Relaxed point defects in NaHo9Si6O26 (P3)

Each is one defect in a periodic cell, named by the atoms that it adds and removes. Nearby atoms may have rearranged, and its site needn't be the most stable one. Unless it was free, the lattice is the bulk crystal's, which may come from another functional.

One O vacancy (Ho27Na3O77Si18, charge +2), loosely relaxed in r2SCAN:
125
Lattice="9.2856 0 -6.7298 -4.6428 8.0415 -6.7298 4.6428 8.0415 6.7298" pbc="T T T"
Ho 4.607 8.317 -10.143
O 2.012 8.81 -9.725
O 6.493 10.08 -9.714
O 5.438 4.959 -9.628
O 6.309 7.452 -8.846
Si 6.231 5.877 -8.531
O 3.444 6.989 -8.526
Si 2.043 7.781 -8.455
O 4.208 9.999 -8.546
O 7.722 5.211 -8.413
O 0.774 6.759 -8.447
Ho -1.002 8.686 -8.39
Si 5.703 10.596 -8.376
O 5.704 12.228 -8.291
O 5.381 5.531 -7.192
O 1.838 8.792 -7.193
O 6.6 10.006 -7.153
Ho 9.186 5.567 -6.782
Ho -0.137 5.472 -6.745
Na 4.721 7.949 -6.675
O -0.757 7.781 -6.385
O 8.487 7.793 -6.387
O 7.047 3.413 -6.319
O 2.739 11.522 -6.332
O 2.942 4.611 -6.182
O 7.668 12.638 -6.156
Si 8.407 2.619 -5.961
O 9.54 3.645 -5.366
Ho 5.456 4.565 -5.234
O 5.034 11.807 -5.185
O 5.98 14.511 -5.208
Ho 5.783 0.828 -5.096
O 1.251 6.408 -5.082
O -3.04 8.368 -5.067
Ho 1.166 8.809 -5.071
O 3.716 9.379 -5.072
Ho -2.08 10.658 -5.053
O 0.104 10.703 -5.084
Si 3.624 10.968 -5.08
Ho 10.27 12.624 -5.122
O 8.137 1.348 -5.044
O 4.541 2.588 -4.994
Si 7.67 7.455 -4.99
Si -1.646 7.571 -5.008
O 9.316 10.64 -4.98
Ho 7.103 10.652 -5.043
Si 7.39 13.712 -4.959
Si 2.675 5.622 -4.925
O 7.693 5.806 -4.937
O -1.665 5.937 -4.88
O 6.282 8.228 -4.94
O 3.987 6.523 -4.752
O 8.711 14.602 -4.763
O -0.704 8.236 -3.861
O 8.695 7.917 -3.793
O 2.434 4.584 -3.674
O 2.897 11.546 -3.733
O 7.076 12.766 -3.655
Ho 0.032 5.136 -3.362
Ho 9.494 5.412 -3.403
Ho 4.598 8.196 -3.377
Ho 4.711 13.36 -3.374
O 2.101 8.71 -3.056
O 1.096 2.034 -3.004
O 5.543 4.866 -3.036
O 11.422 8.806 -3.025
O 6.438 10.005 -2.965
O 0.737 13.345 -2.976
O 6.301 7.331 -2.032
O 7.837 5.113 -1.87
Si 6.308 5.728 -1.883
O 0.622 6.794 -1.853
O 4.561 2.56 -1.795
O 3.343 6.834 -1.75
O 10.009 6.817 -1.756
Si 1.976 7.704 -1.767
Ho 11.195 10.873 -1.827
Si 1.594 14.011 -1.766
O 12.674 6.981 -1.726
Si 11.294 7.821 -1.709
Ho -1.104 8.847 -1.716
Ho 8.137 8.796 -1.699
O 4.228 9.754 -1.664
O -0.046 10.747 -1.746
Ho 2.139 10.73 -1.734
O 9.098 10.723 -1.705
O 3.114 13.439 -1.743
Ho 6.689 2.728 -1.57
Ho 3.562 4.487 -1.648
Si 5.655 10.507 -1.611
O 5.515 12.13 -1.56
Ho -1.068 12.651 -1.638
Ho 8.129 12.677 -1.649
Si 1.006 2.566 -1.48
O 0.976 4.191 -1.505
O -0.42 2.087 -0.78
O 2.219 2.065 -0.555
O 5.523 5.207 -0.551
O 1.74 8.758 -0.548
O 11.034 8.883 -0.523
O 6.606 9.983 -0.405
O 0.803 13.509 -0.44
Ho 9.196 5.458 -0.049
Na 4.707 7.967 -0.043
Na 0.066 15.8 0.056
O 8.512 7.818 0.318
O 2.64 11.52 0.366
O 2.925 4.565 0.481
O 4.977 11.771 1.439
O 1.355 6.467 1.53
Ho 5.715 4.605 1.623
Ho 1.168 8.824 1.596
O 3.622 9.328 1.57
Si 3.573 10.924 1.574
Si 2.77 5.646 1.664
O 7.678 5.871 1.714
O 4.092 6.537 1.747
Si 7.694 7.505 1.702
Ho 6.991 10.622 1.693
O 6.305 8.285 1.787
O 8.665 7.921 2.945
O 2.49 4.722 2.995
O 2.953 11.488 2.977
Ho 4.589 8.101 3.254
O 6.252 7.585 4.81

One O vacancy (Ho27Na3O77Si18, charge +1, atomic moments summing to 0.6 μB), loosely relaxed in r2SCAN:
125
Lattice="9.2856 0 -6.7298 -4.6428 8.0415 -6.7298 4.6428 8.0415 6.7298" pbc="T T T"
Ho 4.618 8.304 -10.136
O 2.094 8.766 -9.772
O 6.424 10.038 -9.71
O 5.454 4.945 -9.592
O 6.33 7.418 -8.807
Si 6.241 5.845 -8.477
O 0.776 6.746 -8.505
O 3.447 6.942 -8.519
Si 2.058 7.757 -8.487
O 7.735 5.175 -8.375
Ho -0.943 8.727 -8.393
O 4.257 9.804 -8.349
Si 5.702 10.522 -8.318
O 5.621 12.15 -8.257
O 1.794 8.779 -7.249
O 5.394 5.472 -7.137
O 6.709 10.018 -7.146
Ho 9.224 5.578 -6.77
Ho -0.056 5.461 -6.75
Na 4.681 7.928 -6.701
O -0.739 7.759 -6.407
O 8.497 7.79 -6.398
O 2.764 11.573 -6.369
O 7.053 3.34 -6.33
O 2.699 4.685 -6.271
O 7.61 12.664 -6.176
Si 8.433 2.589 -5.961
O 9.574 3.63 -5.414
O 5.047 11.78 -5.183
O 5.986 14.535 -5.157
Ho 5.804 0.904 -5.109
O 8.208 1.253 -5.13
O 4.53 2.674 -5.073
Ho 5.618 4.572 -5.113
O -3.036 8.345 -5.096
Ho 1.181 8.829 -5.105
O 3.666 9.377 -5.1
O 0.129 10.724 -5.109
Si 3.618 10.97 -5.117
Ho 10.31 12.653 -5.092
O 1.221 6.439 -4.993
Si 7.661 7.491 -5.002
Si -1.629 7.576 -5.029
O 6.235 8.197 -4.984
Ho -2.046 10.631 -5.03
Ho 7.146 10.658 -5.026
O 9.354 10.686 -5.019
Si 2.647 5.626 -4.943
O 7.711 5.841 -4.926
Si 7.39 13.714 -4.946
O -1.63 5.948 -4.849
O 3.97 6.51 -4.811
O 8.741 14.559 -4.747
O -0.725 8.333 -3.906
O 8.627 8.097 -3.835
O 2.895 11.544 -3.761
O 2.462 4.566 -3.699
O 7.092 12.739 -3.657
Ho 0.034 5.114 -3.354
Ho 9.39 5.159 -3.399
Ho 4.578 8.172 -3.408
Ho 4.717 13.311 -3.378
O 2.083 8.73 -3.068
O 1.118 2.052 -3.009
O 5.446 5.047 -2.954
O 11.424 8.792 -3.042
O 6.418 10 -2.989
O 0.761 13.307 -2.944
O 6.26 7.43 -1.981
O 0.583 6.822 -1.876
O 4.636 2.599 -1.839
O 7.781 5.229 -1.771
Si 6.261 5.831 -1.79
O 3.298 6.834 -1.767
O 9.998 6.758 -1.828
Si 1.949 7.722 -1.786
Si 11.267 7.778 -1.75
O -0.041 10.744 -1.781
Ho 11.188 10.851 -1.822
Ho 6.795 2.753 -1.699
O 12.669 6.966 -1.738
Ho -1.08 8.833 -1.724
Ho 8.131 8.789 -1.707
O 4.21 9.729 -1.682
Ho 2.141 10.75 -1.75
O 9.091 10.707 -1.734
O 3.129 13.415 -1.719
Si 1.616 14.007 -1.749
Ho 3.579 4.498 -1.625
Si 5.636 10.482 -1.633
O 5.477 12.101 -1.595
Ho -1.062 12.64 -1.622
Ho 8.131 12.656 -1.632
Si 1.04 2.581 -1.482
O 1.019 4.21 -1.505
O -0.388 2.094 -0.805
O 2.273 2.093 -0.571
O 1.716 8.761 -0.554
O 10.991 8.837 -0.559
O 5.468 5.352 -0.453
O 6.599 9.997 -0.422
O 0.808 13.526 -0.421
Ho 9.205 5.474 -0.042
Na 4.682 7.929 -0.027
Na 0.048 15.784 0.057
O 8.511 7.816 0.31
O 2.654 11.527 0.352
O 2.922 4.573 0.519
O 4.966 11.764 1.461
Ho 5.729 4.624 1.637
O 1.317 6.434 1.599
Ho 1.15 8.824 1.602
O 3.617 9.327 1.564
Si 3.562 10.921 1.568
Si 2.739 5.623 1.729
Si 7.704 7.542 1.707
Ho 6.994 10.635 1.678
O 7.71 5.908 1.78
O 4.047 6.534 1.83
O 6.286 8.28 1.769
O 8.657 8.083 2.914
O 2.479 4.649 3.03
O 2.929 11.484 2.967
Ho 4.589 8.123 3.27
O 6.286 7.578 4.795

One Ho vacancy (Ho26Na3O78Si18, charge -3), loosely relaxed in r2SCAN:
125
Lattice="9.2856 0 -6.7298 -4.6428 8.0415 -6.7298 4.6428 8.0415 6.7298" pbc="T T T"
Ho 4.664 8.134 -10.134
O 5.408 5.277 -9.715
O 2.004 8.679 -9.733
O 6.584 9.982 -9.719
O 6.304 7.488 -8.578
O 3.482 6.916 -8.524
O 4.313 9.851 -8.499
O 7.741 5.259 -8.417
Si 6.24 5.882 -8.446
O 0.843 6.635 -8.431
Si 2.068 7.691 -8.443
Si 5.78 10.535 -8.406
O 5.803 12.14 -8.295
O 5.388 5.286 -7.197
O 1.937 8.708 -7.191
O 6.683 9.969 -7.168
Na 4.679 8.08 -6.718
Ho 9.283 5.361 -6.603
O 7.384 3.432 -6.383
O 2.573 4.701 -6.399
O -0.719 7.923 -6.398
O 8.564 7.976 -6.381
O 2.552 11.309 -6.233
O 7.513 12.636 -6.227
O 9.636 3.619 -5.173
O 7.601 5.928 -5.174
O 4.969 11.742 -5.203
O 5.917 14.517 -5.21
Ho 5.798 0.883 -5.08
O 4.599 2.72 -5.074
Si 8.199 2.891 -5.061
Ho 5.745 4.618 -5.071
Si 2.659 5.659 -5.075
O -1.599 5.88 -5.083
O 1.244 6.483 -5.083
Si -1.591 7.518 -5.073
Si 7.688 7.536 -5.06
Ho 10.408 8.798 -5.069
Ho 1.162 8.86 -5.113
Ho 7.147 10.621 -5.079
Ho -2.229 10.711 -5.071
O -0.011 10.666 -5.077
O 9.339 10.741 -5.075
Ho 10.313 12.66 -5.113
O 8.315 1.287 -5.013
O 3.989 6.533 -5.02
O -3.011 8.236 -5.017
O 6.241 8.238 -5.01
Si 3.558 10.927 -5.019
Si 7.328 13.704 -5.021
O 3.67 9.336 -4.894
O 8.65 14.598 -4.896
O 7.182 3.309 -3.86
O 8.557 8.207 -3.858
O 2.543 4.66 -3.794
O -0.666 7.916 -3.793
O 2.858 11.61 -3.696
O 7.084 12.764 -3.693
Ho 4.708 7.971 -3.405
Ho 4.644 13.405 -3.434
Ho -0.002 5.363 -3.341
O 2.017 2.052 -2.982
O 5.348 5.399 -2.993
O 1.86 8.76 -2.984
O 11.279 8.75 -2.989
O 6.517 10.011 -3.001
O 0.764 13.486 -3.005
O -0.351 1.717 -1.849
O 4.654 2.663 -1.751
O 3.328 6.879 -1.846
O 12.523 6.85 -1.763
O 6.371 7.425 -1.763
O 4.246 9.61 -1.8
O 0.01 10.741 -1.751
O 9.262 10.722 -1.751
Ho 3.547 0.804 -1.702
Si 1.071 2.465 -1.716
Ho 6.838 2.703 -1.713
O 0.856 4.077 -1.686
Ho 3.506 4.535 -1.711
Si 6.23 5.812 -1.678
O 0.68 6.748 -1.684
Si 1.97 7.738 -1.713
Si 11.197 7.779 -1.674
Ho -1.041 8.812 -1.708
Ho 8.203 8.811 -1.711
Si 5.623 10.447 -1.715
Ho 2.174 10.711 -1.702
Ho 11.457 10.778 -1.708
O 5.318 12.035 -1.704
Ho -1.118 12.614 -1.712
Ho 8.206 12.611 -1.702
O 3.116 13.499 -1.705
Si 1.59 14.032 -1.715
O 7.609 4.99 -1.573
O 9.794 6.999 -1.564
O 2.011 2.026 -0.466
O 1.882 8.773 -0.465
O 6.565 10.053 -0.46
O 0.777 13.407 -0.463
O 5.29 5.307 -0.442
O 11.237 8.847 -0.44
Ho 9.28 5.359 -0.256
Na 4.656 7.993 0.012
Na 13.876 8.056 0.011
Ho 4.641 13.402 -0.048
O 2.618 4.679 0.346
O 2.784 11.502 0.331
O 8.51 8.235 0.504
O 7.681 5.912 1.522
Ho 5.623 4.582 1.648
O 1.33 6.535 1.556
Ho 7.094 10.646 1.617
Si 2.68 5.657 1.666
O 4.011 6.559 1.714
Si 7.679 7.54 1.711
O 3.657 9.358 1.713
Si 3.568 10.947 1.657
O 4.99 11.761 1.65
O 6.244 8.236 1.84
O 2.829 4.569 2.869
O 2.759 11.549 2.936
O 8.619 7.798 3.037
Ho 4.545 8.013 3.327
O 6.197 7.602 4.935

One Si vacancy (Ho27Na3O78Si17, charge -4), loosely relaxed in r2SCAN:
125
Lattice="9.2856 0 -6.7298 -4.6428 8.0415 -6.7298 4.6428 8.0415 6.7298" pbc="T T T"
Ho 4.645 8.078 -10.26
O 5.383 5.332 -9.692
O 6.564 9.995 -9.702
O 1.516 8.843 -9.493
O 3.308 6.924 -8.763
O 7.711 5.313 -8.504
O 6.303 7.529 -8.517
O 4.245 9.635 -8.519
Si 6.212 5.927 -8.414
O 0.734 6.659 -8.362
Si 1.96 7.727 -8.399
Si 5.651 10.415 -8.417
O 5.401 12.016 -8.374
O 6.597 10.023 -7.162
O 5.338 5.408 -7.149
O 2.033 8.602 -7.046
Na 9.204 0.16 -6.696
Ho 9.125 4.988 -6.677
Na 4.6 8.028 -6.717
O 7.386 3.589 -6.572
O 2.575 4.751 -6.39
O -0.687 7.979 -6.394
O 7.235 12.681 -6.387
O 8.518 8.165 -6.306
O 2.686 11.441 -6.321
Ho 5.943 0.8 -5.062
O 4.651 2.631 -5.078
Ho 2.503 2.675 -5.088
O 9.809 3.768 -5.083
Ho 6.034 4.36 -5.068
Si 2.649 5.699 -5.059
O -1.615 5.919 -5.104
O 7.728 5.967 -5.073
Si -1.583 7.561 -5.1
O -2.997 8.292 -5.07
Ho 1.167 8.838 -5.056
Ho 10.409 8.805 -5.081
Ho 7.116 10.633 -5.084
O 9.32 10.754 -5.097
O 4.971 11.789 -5.081
Ho 10.373 12.649 -5.079
Si 7.377 13.65 -5.075
O 8.803 14.359 -5.055
O 5.989 14.527 -5.083
O 1.175 6.436 -5.033
O 3.827 6.737 -4.996
Si 7.699 7.591 -5.025
O 6.242 8.244 -4.956
O 0.022 10.686 -5.037
Si 3.55 10.975 -5.021
O 7.986 0.848 -4.859
O 3.68 9.399 -4.909
O 2.632 4.661 -3.801
O -0.686 7.928 -3.784
O 8.602 8.103 -3.761
O 7.204 12.658 -3.783
O 2.744 11.579 -3.731
O 7.36 3.674 -3.515
Ho 9.144 4.992 -3.449
Ho 4.637 8.005 -3.397
Ho 4.647 13.435 -3.384
Ho -0.026 5.411 -3.334
O 11.403 8.592 -3.109
O 2.041 1.984 -3.023
O 5.369 5.574 -3.022
O 1.912 8.748 -2.952
O 6.595 10.046 -2.983
O 0.754 13.509 -3.043
O -0.317 1.697 -1.877
Ho 3.67 0.831 -1.761
Si 1.114 2.434 -1.757
O 0.897 4.052 -1.756
O 10.047 6.648 -1.792
O 3.32 6.912 -1.751
Si 11.294 7.673 -1.77
O 4.273 9.718 -1.787
O -0.009 10.723 -1.76
O 9.276 10.751 -1.776
O 1.648 15.589 -1.765
Ho 6.834 2.705 -1.714
O 4.638 2.775 -1.657
Ho 3.558 4.619 -1.698
Si 6.236 5.999 -1.701
O 12.705 6.884 -1.686
O 6.276 7.616 -1.747
Si 1.944 7.742 -1.663
Ho -1.093 8.814 -1.695
Ho 8.241 8.848 -1.667
Si 5.692 10.481 -1.707
Ho 11.486 10.745 -1.672
Ho 2.166 10.752 -1.692
O 5.447 12.086 -1.704
Ho -1.084 12.602 -1.711
Ho 8.208 12.633 -1.713
O 3.109 13.363 -1.721
Si 1.607 13.981 -1.73
O 7.735 5.419 -1.593
O 0.647 6.77 -1.647
O 11.04 8.769 -0.599
O 2.033 2.022 -0.496
O 5.384 5.382 -0.462
O 0.812 13.239 -0.523
O 1.878 8.8 -0.432
O 6.646 10.102 -0.443
Ho 9.317 5.417 -0.065
Na 4.639 8.033 0.013
Ho 4.638 13.369 -0.02
O 2.861 11.51 0.341
O 2.793 4.656 0.398
O 8.569 7.878 0.355
Ho 2.351 2.663 1.634
Ho 5.621 4.585 1.608
O 7.678 5.831 1.609
O 1.216 6.449 1.59
Si 2.637 5.66 1.677
O 3.941 6.597 1.736
Si 7.688 7.469 1.664
O 6.282 8.214 1.74
O 3.743 9.366 1.7
Si 3.614 10.943 1.678
O 5.017 11.784 1.707
O 2.751 11.522 2.934
O 2.65 4.684 2.996
O 8.594 7.763 2.986
Ho 4.615 8.003 3.318

One Si vacancy (Ho27Na3O78Si17, charge -3, atomic moments summing to 0.8 μB), loosely relaxed in r2SCAN:
125
Lattice="9.2856 0 -6.7298 -4.6428 8.0415 -6.7298 4.6428 8.0415 6.7298" pbc="T T T"
Ho 4.724 8.031 -10.153
O 5.363 5.478 -9.743
O 6.557 9.971 -9.706
O 1.512 8.83 -9.503
O 3.295 6.928 -8.721
O 7.704 5.31 -8.534
O 6.309 7.546 -8.455
O 4.267 9.635 -8.474
Si 6.22 5.939 -8.425
O 0.703 6.67 -8.354
Si 1.937 7.727 -8.389
Si 5.676 10.415 -8.406
O 5.437 12.019 -8.381
O 5.344 5.367 -7.185
O 6.646 10.05 -7.164
O 2.009 8.64 -7.058
Na 9.197 0.214 -6.687
Ho 9.111 5.004 -6.688
Na 4.6 8.046 -6.701
O 7.389 3.598 -6.582
O 2.564 4.737 -6.401
O -0.7 8.011 -6.37
O 7.228 12.733 -6.388
O 8.533 8.129 -6.309
O 2.7 11.444 -6.31
O 4.638 2.633 -5.095
Ho 2.474 2.67 -5.093
O 9.819 3.769 -5.114
Ho 6.007 4.375 -5.131
Si 2.656 5.688 -5.07
O -1.606 5.907 -5.119
O 1.192 6.445 -5.052
Si -1.588 7.548 -5.09
Ho 1.145 8.845 -5.051
Ho 10.415 8.815 -5.075
Ho -2.287 10.694 -5.101
Ho 7.137 10.656 -5.085
O 9.327 10.767 -5.121
O 4.981 11.792 -5.079
Ho 10.35 12.676 -5.086
Si 7.345 13.698 -5.074
O 5.936 14.534 -5.055
O 8.699 14.545 -5.068
Ho 5.861 0.823 -5.037
O 7.73 5.949 -5.036
O 3.872 6.687 -5.011
Si 7.705 7.581 -5.022
O 6.249 8.237 -4.968
O -3.012 8.264 -5.045
O 0.017 10.696 -5.003
Si 3.562 10.972 -5.011
O 3.678 9.393 -4.905
O 8.016 1.059 -4.733
O 2.611 4.658 -3.806
O -0.693 7.899 -3.767
O 8.612 8.11 -3.771
O 7.272 12.672 -3.804
O 2.773 11.595 -3.721
O 7.408 3.497 -3.612
Ho 9.246 5.004 -3.475
Ho 4.65 7.997 -3.417
Ho 4.588 13.44 -3.381
Ho -0.001 5.421 -3.34
O 2.059 1.999 -3.013
O 5.399 5.442 -3.046
O 11.342 8.637 -3.05
O 1.899 8.741 -2.952
O 6.605 10.046 -2.994
O 0.75 13.48 -3.028
O -0.313 1.702 -1.894
Si 1.117 2.439 -1.756
O 10.024 6.671 -1.756
O 3.339 6.897 -1.786
O 6.319 7.544 -1.816
O 4.281 9.699 -1.81
O 9.293 10.759 -1.783
O 1.641 15.591 -1.783
Ho 3.657 0.822 -1.747
Ho 6.831 2.682 -1.675
O 0.902 4.055 -1.743
Ho 3.564 4.596 -1.706
O 7.735 5.273 -1.675
Si 6.255 5.929 -1.742
O 12.697 6.875 -1.731
Si 1.96 7.727 -1.668
Si 11.294 7.676 -1.736
Ho -1.059 8.815 -1.681
Ho 8.227 8.858 -1.698
Si 5.689 10.481 -1.726
O 0.001 10.727 -1.75
Ho 2.172 10.737 -1.693
Ho 11.5 10.724 -1.676
O 5.443 12.086 -1.731
Ho -1.09 12.601 -1.704
Ho 8.204 12.636 -1.72
O 3.089 13.361 -1.696
Si 1.588 13.983 -1.716
O 4.647 2.754 -1.626
O 0.664 6.753 -1.641
O 2.015 2.009 -0.486
O 5.406 5.374 -0.475
O 11.144 8.737 -0.508
O 6.633 10.093 -0.459
O 0.781 13.286 -0.491
O 1.9 8.778 -0.431
Ho 9.3 5.392 -0.071
Na 4.638 8.023 0.002
Ho 4.635 13.344 -0.02
O 8.558 7.914 0.345
O 2.847 11.507 0.336
O 2.833 4.643 0.412
Ho 5.62 4.591 1.603
O 7.658 5.852 1.589
O 1.228 6.448 1.597
Si 7.672 7.491 1.647
Si 2.648 5.655 1.678
O 3.959 6.579 1.746
O 6.268 8.242 1.729
O 3.694 9.357 1.718
Si 3.579 10.939 1.685
O 4.993 11.764 1.72
O 2.697 11.523 2.925
O 2.6 4.694 3.011
O 8.577 7.791 2.97
Ho 4.615 8.004 3.318

One interstitial O atom (Ho27Na3O79Si18, charge -2), loosely relaxed in r2SCAN:
127
Lattice="9.2856 0 -6.7298 -4.6428 8.0415 -6.7298 4.6428 8.0415 6.7298" pbc="T T T"
Ho 4.765 7.995 -10.145
O 6.562 9.949 -9.78
O 5.455 5.541 -9.727
O 1.751 8.834 -9.67
O 3.279 6.873 -8.704
Si 1.939 7.741 -8.477
O 4.287 9.699 -8.532
Si 5.7 10.486 -8.492
O 5.458 12.094 -8.539
O 0.61 6.798 -8.417
O 6.317 7.537 -8.366
O 7.697 5.227 -8.284
Si 6.223 5.927 -8.333
O 5.306 5.264 -7.179
O 1.978 8.692 -7.157
O 6.685 10.16 -7.247
Na 4.554 8.094 -6.737
O 7.105 12.934 -6.492
O 2.508 4.796 -6.429
O 8.69 7.971 -6.373
O 7.247 3.29 -6.271
O -0.691 8.157 -6.331
O 2.609 11.346 -6.256
O -1.61 5.874 -5.324
O 7.67 5.87 -5.244
Si -1.62 7.506 -5.166
Ho 5.806 0.797 -5.111
O 4.611 2.604 -5.116
O 9.6 3.728 -5.113
Ho 5.636 4.56 -5.066
O 4.062 6.563 -5.068
Si 7.727 7.51 -5.141
O -3.034 8.25 -5.098
O 6.331 8.288 -5.134
Ho 1.136 8.846 -5.084
Ho 6.982 10.626 -5.05
Ho -2.197 10.663 -5.129
O 4.936 11.786 -5.095
Si 7.338 13.742 -5.085
Si 8.183 2.903 -5
Si 2.729 5.685 -5.05
O 9.092 10.573 -4.955
O -0.024 10.708 -5.04
Si 3.533 10.933 -4.977
Ho 10.194 12.507 -4.98
Ho 1.019 12.629 -5.032
O 8.6 14.705 -5.043
O 1.305 6.48 -4.928
O 3.654 9.343 -4.886
O 5.886 14.479 -4.889
O 8.298 1.32 -4.848
O 0.361 3.823 -4.825
O 7.59 12.583 -3.976
O 2.9 4.54 -3.902
O -0.8 7.773 -3.768
O 7.426 3.583 -3.71
O 8.492 7.742 -3.719
O 2.779 11.623 -3.695
Ho -0.257 5.387 -3.394
Ho 9.141 5.416 -3.382
Ho 4.85 8.018 -3.435
Ho 4.421 13.459 -3.363
O 1.913 1.895 -3.043
O 5.486 5.478 -2.997
O 11.069 8.833 -2.961
O 6.494 9.957 -2.971
O 0.809 13.496 -2.954
O 1.652 8.857 -2.914
O 3.315 6.87 -2.099
O 4.246 9.625 -2.063
O 5.653 12.197 -1.993
O -0.344 1.698 -1.782
Si 1.066 2.482 -1.769
O 4.658 2.726 -1.758
O 0.881 4.099 -1.807
Si 1.98 7.72 -1.801
Si 11.287 7.745 -1.772
Ho 8.176 8.924 -1.778
O 9.321 10.788 -1.788
Ho 8.132 12.579 -1.767
Ho 3.608 0.813 -1.739
Ho 6.825 2.69 -1.653
Ho 3.544 4.581 -1.743
O 0.677 6.746 -1.724
O 10.037 6.707 -1.737
Ho -1.005 8.865 -1.742
O 0.026 10.767 -1.666
Ho 11.493 10.752 -1.723
Ho -1.081 12.614 -1.723
O 1.71 15.551 -1.674
O 7.736 5.258 -1.576
Si 6.249 5.918 -1.62
O 6.3 7.524 -1.636
Si 5.531 10.563 -1.608
Si 1.594 13.939 -1.582
Ho 2.295 10.699 -1.535
O 3.065 13.239 -1.548
O 2.052 2.133 -0.527
O 6.727 10.173 -0.53
O 5.341 5.26 -0.448
O 2.104 8.584 -0.435
O 11.284 8.669 -0.436
O 0.676 13.34 -0.388
O 4.321 11.112 -0.212
Ho 4.843 13.275 -0.052
Ho 0.136 5.42 -0.045
Ho 9.412 5.404 -0.046
Na 4.532 8.106 -0.002
Na 13.832 8.1 -0.009
O 2.524 4.82 0.3
O 8.65 7.942 0.313
O 2.138 11.033 0.701
O 7.644 5.885 1.522
Si 3.62 10.946 1.517
Si 7.694 7.524 1.566
O 6.299 8.286 1.6
Ho 1.241 8.979 1.591
Ho 7.048 10.687 1.613
Si 2.704 5.684 1.688
O 4.052 6.542 1.72
O 1.285 6.494 1.785
O 3.754 9.368 1.877
O 2.742 4.562 2.872
O 8.539 7.851 2.928
O 2.802 11.636 2.953
Ho 4.788 8.052 3.31
O 3.379 6.932 4.744

One interstitial O atom (Ho27Na3O79Si18, charge -1, atomic moments summing to 0.9 μB), loosely relaxed in r2SCAN:
127
Lattice="9.2856 0 -6.7298 -4.6428 8.0415 -6.7298 4.6428 8.0415 6.7298" pbc="T T T"
Ho 4.768 7.991 -10.154
O 6.523 9.934 -9.792
O 5.456 5.524 -9.72
O 1.731 8.845 -9.664
O 3.283 6.879 -8.722
Si 1.945 7.744 -8.487
O 4.263 9.692 -8.535
Si 5.674 10.479 -8.501
O 5.45 12.088 -8.534
O 0.618 6.789 -8.435
O 6.304 7.53 -8.37
O 7.699 5.232 -8.276
Si 6.219 5.921 -8.329
O 6.659 10.135 -7.261
O 5.302 5.266 -7.168
O 1.975 8.678 -7.155
Ho 0.193 5.324 -6.778
Na 4.544 8.098 -6.733
O 7.112 12.903 -6.478
O 2.486 4.819 -6.425
O 8.661 7.973 -6.381
O 7.226 3.275 -6.256
O -0.669 8.077 -6.348
O 2.612 11.342 -6.262
O -1.615 5.857 -5.296
O 7.675 5.859 -5.246
Si -1.625 7.495 -5.166
Ho 5.809 0.794 -5.11
O 4.615 2.61 -5.117
O 9.591 3.722 -5.13
Ho 5.644 4.573 -5.056
O 4.038 6.587 -5.052
Si 7.711 7.497 -5.144
O -3.028 8.251 -5.118
O 6.311 8.265 -5.126
Ho 1.128 8.848 -5.092
Ho 6.996 10.637 -5.107
Ho -2.217 10.668 -5.129
O -0.037 10.705 -5.058
O 4.934 11.793 -5.09
Ho 1.021 12.635 -5.052
Si 7.34 13.727 -5.074
Si 8.177 2.897 -4.996
Si 2.72 5.691 -5.039
O 9.112 10.589 -4.999
Si 3.533 10.942 -4.98
Ho 10.198 12.528 -4.987
O 8.622 14.667 -5.048
O 1.286 6.471 -4.902
O 3.661 9.355 -4.857
O 5.895 14.48 -4.893
O 8.293 1.313 -4.844
O 0.351 3.779 -4.802
O 7.558 12.57 -3.957
O 2.902 4.535 -3.906
O -0.809 7.775 -3.767
O 7.43 3.584 -3.704
O 8.509 7.743 -3.741
O 2.762 11.623 -3.704
Ho -0.262 5.417 -3.376
Ho 9.155 5.408 -3.391
Ho 4.828 8.035 -3.424
Ho 4.424 13.457 -3.375
O 1.916 1.889 -3.052
O 5.487 5.522 -3.008
O 6.508 9.923 -3.044
O 11.019 8.835 -2.94
O 1.68 8.872 -2.927
O 0.818 13.463 -2.949
O 3.318 6.906 -2.07
O 5.653 12.195 -1.964
O 4.276 9.756 -1.897
Ho 3.616 0.815 -1.751
O -0.338 1.695 -1.789
Si 1.072 2.481 -1.776
O 4.653 2.738 -1.759
O 0.884 4.101 -1.817
Si 1.968 7.739 -1.795
Si 11.292 7.742 -1.771
Ho 8.263 8.886 -1.793
O 9.336 10.791 -1.819
Ho 8.151 12.588 -1.757
Ho 6.824 2.698 -1.659
Ho 3.552 4.598 -1.742
O 10.054 6.691 -1.738
O 0.671 6.757 -1.729
Ho -1.058 8.84 -1.74
Si 5.689 10.561 -1.713
Ho 11.493 10.742 -1.694
O -0.031 10.759 -1.705
Ho -1.113 12.637 -1.731
O 1.734 15.522 -1.676
O 7.744 5.287 -1.589
Si 6.258 5.948 -1.629
O 6.306 7.558 -1.641
Ho 2.153 10.732 -1.595
Si 1.606 13.914 -1.582
O 3.074 13.188 -1.526
O 6.85 10.219 -0.606
O 2.058 2.124 -0.534
O 5.352 5.274 -0.463
O 2.053 8.629 -0.446
O 11.292 8.661 -0.433
O 0.678 13.302 -0.402
Ho 0.137 5.418 -0.039
Ho 9.405 5.404 -0.045
Na 4.521 8.13 0.012
Na 13.835 8.1 -0.008
O 4.497 11.083 0.042
O 2.533 4.812 0.304
O 8.664 7.937 0.305
O 2.187 11.06 0.667
O 7.64 5.89 1.518
Si 7.693 7.53 1.551
O 6.303 8.31 1.571
Ho 1.208 8.941 1.597
Ho 7.072 10.682 1.587
Si 3.564 10.913 1.616
Si 2.704 5.687 1.686
O 4.066 6.524 1.727
O 1.288 6.502 1.761
O 3.685 9.329 1.932
O 2.696 4.573 2.879
O 8.533 7.85 2.92
O 2.777 11.623 2.982
Ho 4.817 8.038 3.312
O 3.391 6.941 4.736
